Relaxed structures: Mo(110) on NaCl(001) (rock salt structure)

The metal film is strained to fit the substrate, and the learned potential PET-MAD placed it. DFT then relaxed the substrate's upper half and the film's two nearest planes, with the rest of the film rigid.

The interface (12 Cl, 36 Mo and 12 Na atoms), relaxed in r2SCAN+rVV10:
60
Lattice="7.8732 0 0 0 7.8732 0 0 0 26.4065" pbc="T T F"
Cl 0.001 0 5.5
Cl 3.938 0 5.5
Cl 0.001 3.937 5.5
Cl 3.938 3.937 5.5
Na 1.97 1.969 5.595
Na 5.907 1.969 5.595
Na 1.97 5.905 5.595
Na 5.907 5.905 5.595
Na 0 0 8.342
Na 3.937 0 8.342
Cl 1.968 1.968 8.342
Cl 5.905 1.968 8.342
Na 0 3.937 8.342
Na 3.937 3.937 8.342
Cl 1.968 5.905 8.342
Cl 5.905 5.905 8.342
Cl 3.947 0.028 11.112
Na 1.957 1.953 11.116
Na 5.887 1.982 11.111
Cl 3.939 3.908 11.087
Na 1.986 5.917 11.118
Na 5.856 5.887 11.106
Cl 7.83 3.974 11.256
Cl 7.826 7.829 11.298
Mo 7.579 4.318 14.092
Mo 7.524 6.94 14.147
Mo 4.908 0.84 14.228
Mo 7.57 1.696 14.235
Mo 4.881 3.47 14.202
Mo 2.295 2.569 14.308
Mo 2.314 5.192 14.304
Mo 4.908 6.088 14.284
Mo 2.311 7.819 14.258
Mo 0.977 0.817 16.393
Mo 3.616 1.704 16.402
Mo 6.237 2.584 16.357
Mo 0.972 3.45 16.4
Mo 3.613 4.326 16.423
Mo 6.239 5.206 16.364
Mo 0.966 6.065 16.372
Mo 3.605 6.956 16.416
Mo 6.235 7.829 16.382
Mo 4.918 0.827 18.642
Mo 7.543 1.702 18.642
Mo 2.294 2.576 18.642
Mo 4.918 3.451 18.642
Mo 7.543 4.326 18.642
Mo 2.294 5.201 18.642
Mo 4.918 6.076 18.642
Mo 7.543 6.95 18.642
Mo 2.294 7.825 18.642
Mo 0.982 0.827 20.864
Mo 3.606 1.702 20.864
Mo 6.231 2.576 20.864
Mo 0.982 3.451 20.864
Mo 3.606 4.326 20.864
Mo 6.231 5.201 20.864
Mo 0.982 6.076 20.864
Mo 3.606 6.95 20.864
Mo 6.231 7.825 20.864

The substrate's slab alone (12 Cl and 12 Na atoms), relaxed in r2SCAN+rVV10:
24
Lattice="7.8732 0 0 0 7.8732 0 0 0 26.4065" pbc="T T F"
Cl 0.001 0 5.5
Cl 3.938 0 5.5
Cl 0.001 3.937 5.5
Cl 3.938 3.937 5.5
Na 1.97 1.969 5.595
Na 5.907 1.969 5.595
Na 1.97 5.905 5.595
Na 5.907 5.905 5.595
Na 0 0 8.342
Na 3.937 0 8.342
Cl 1.968 1.968 8.342
Cl 5.905 1.968 8.342
Na 0 3.937 8.342
Na 3.937 3.937 8.342
Cl 1.968 5.905 8.342
Cl 5.905 5.905 8.342
Na 1.98 1.976 11.089
Na 5.917 1.976 11.089
Na 1.98 5.913 11.089
Na 5.917 5.913 11.089
Cl 0.01 0.007 11.181
Cl 3.947 0.007 11.181
Cl 0.01 3.943 11.181
Cl 3.947 3.943 11.181

The strained film alone (36 Mo atoms), relaxed in r2SCAN+rVV10:
36
Lattice="7.8732 0 0 0 7.8732 0 0 0 26.4065" pbc="T T F"
Mo 2.488 0.024 13.459
Mo 5.112 0.899 13.459
Mo 7.737 1.774 13.459
Mo 2.488 2.648 13.459
Mo 5.112 3.523 13.459
Mo 7.737 4.398 13.459
Mo 2.488 5.273 13.459
Mo 5.112 6.147 13.459
Mo 7.737 7.022 13.459
Mo 6.424 0.025 15.62
Mo 1.175 0.9 15.62
Mo 3.8 1.774 15.62
Mo 6.424 2.649 15.62
Mo 1.175 3.524 15.62
Mo 3.8 4.399 15.62
Mo 6.424 5.274 15.62
Mo 1.175 6.148 15.62
Mo 3.8 7.023 15.62
Mo 2.487 0.022 17.877
Mo 5.111 0.896 17.877
Mo 7.736 1.771 17.877
Mo 2.487 2.646 17.877
Mo 5.111 3.521 17.877
Mo 7.736 4.396 17.877
Mo 2.487 5.27 17.877
Mo 5.111 6.145 17.877
Mo 7.736 7.02 17.877
Mo 6.423 0.022 20.1
Mo 1.175 0.896 20.1
Mo 3.799 1.771 20.1
Mo 6.423 2.646 20.1
Mo 1.175 3.521 20.1
Mo 3.799 4.396 20.1
Mo 6.423 5.27 20.1
Mo 1.175 6.145 20.1
Mo 3.799 7.02 20.1
